Relaxed structures: Im-3m K(110) on Pm-3m NbIr3(110)

2 cells of K(110) on 2 of NbIr3(110), with [001] along [1-10]; the film is strained by +3.7% and +3.7% in the plane and −2.5% along its normal. The learned potential PET-MAD placed the film on the substrate, for up to three pairs of terminations. DFT then relaxed up to 6 Å on each side of the interface, with the rest of the substrate held and the rest of the film rigid, and the same atoms of each slab alone.

The interface (Ir30K8Nb10), relaxed in r2SCAN+rVV10:
48
Lattice="0 5.4981 0 -7.7755 0 0 0 0 40.32" pbc="T T F"
Nb -7.774 2.751 7.39
Nb -3.886 2.751 7.39
Ir -3.887 5.492 7.403
Ir 0.001 5.492 7.403
Ir -5.832 1.382 8.552
Ir -1.944 1.382 8.552
Ir -5.832 4.11 8.551
Ir -1.944 4.11 8.551
Nb -3.888 0 10.005
Nb 0 0 10.005
Ir -3.889 2.746 9.984
Ir -0.001 2.746 9.984
Ir -5.831 1.375 11.376
Ir -1.944 1.375 11.376
Ir -5.831 4.119 11.379
Ir -1.943 4.119 11.379
Ir -3.888 0 12.754
Ir 0 0 12.754
Nb -3.888 2.749 12.754
Nb 0 2.749 12.754
Ir -5.832 1.375 14.129
Ir -1.944 1.375 14.129
Ir -5.832 4.124 14.129
Ir -1.944 4.124 14.129
Nb -3.888 0.005 15.537
Ir -3.888 2.748 15.485
Ir 0 2.753 15.484
Nb 0 5.497 15.546
Ir -5.829 1.371 16.827
Ir -1.946 1.371 16.827
Ir -5.825 4.134 16.826
Ir -1.951 4.134 16.826
Ir -3.888 0.03 18.27
Nb -3.888 2.753 18.332
Nb 0 2.754 18.296
Ir 0 5.472 18.28
Ir -5.886 1.419 19.52
Ir -1.891 1.418 19.52
Ir -5.799 4.102 19.516
Ir -1.978 4.101 19.516
K -3.889 0.467 21.82
K -0.002 3.529 21.968
K -3.99 3.449 25.647
K -0.104 0.755 25.703
K -3.984 0.747 29.442
K -0.096 3.496 29.442
K -0.095 0.746 33.091
K -3.983 3.495 33.091

The strained slab of Im-3m K(110) alone (K8), relaxed in r2SCAN+rVV10:
8
Lattice="0 5.4981 0 -7.7755 0 0 0 0 24" pbc="T T F"
K -0.456 3.494 6.546
K -4.343 0.732 6.553
K -0.113 0.757 10.179
K -4 3.508 10.18
K -3.981 0.759 13.805
K -0.093 3.508 13.805
K -0.092 0.758 17.454
K -3.98 3.507 17.454

The interface (Ir30K8Nb10), relaxed in r2SCAN+rVV10:
48
Lattice="0 5.4981 0 -7.7755 0 0 0 0 40.32" pbc="T T F"
Ir -5.83 1.362 7.248
Ir -1.942 1.362 7.248
Ir -5.828 4.139 7.247
Ir -1.94 4.139 7.247
Nb -7.774 0.004 8.404
Nb -3.886 0.004 8.404
Ir -7.773 2.75 8.526
Ir -3.885 2.75 8.526
Ir -5.83 1.368 9.879
Ir -1.943 1.368 9.879
Ir -5.833 4.126 9.88
Ir -1.945 4.126 9.88
Ir -3.888 0.001 11.249
Ir 0 0.001 11.249
Nb -3.887 2.751 11.214
Nb 0.001 2.751 11.214
Ir -5.832 1.375 12.611
Ir -1.944 1.375 12.611
Ir -5.832 4.124 12.611
Ir -1.944 4.124 12.611
Nb -3.888 0 13.985
Nb 0 0 13.985
Ir -3.888 2.749 13.985
Ir 0 2.749 13.985
Ir -5.832 1.373 15.374
Ir -1.944 1.373 15.375
Ir -5.832 4.125 15.375
Ir -1.944 4.125 15.375
Ir -3.888 0 16.747
Ir -0.001 0.001 16.747
Nb -3.888 2.75 16.702
Nb -0.001 2.75 16.702
Ir -5.832 1.362 18.22
Ir -1.945 1.37 18.216
Ir -5.833 4.13 18.217
Ir -1.945 4.137 18.221
Nb -3.889 0.001 19.343
Nb -0.001 0.001 19.343
Ir -3.889 2.75 19.343
Ir -0.001 2.749 19.344
K -5.838 2.494 21.833
K -1.951 3.01 21.834
K -0.863 1.306 25.729
K -4.75 4.369 25.684
K -4.751 1.461 29.463
K -0.863 4.21 29.463
K -0.862 1.46 33.111
K -4.75 4.209 33.111
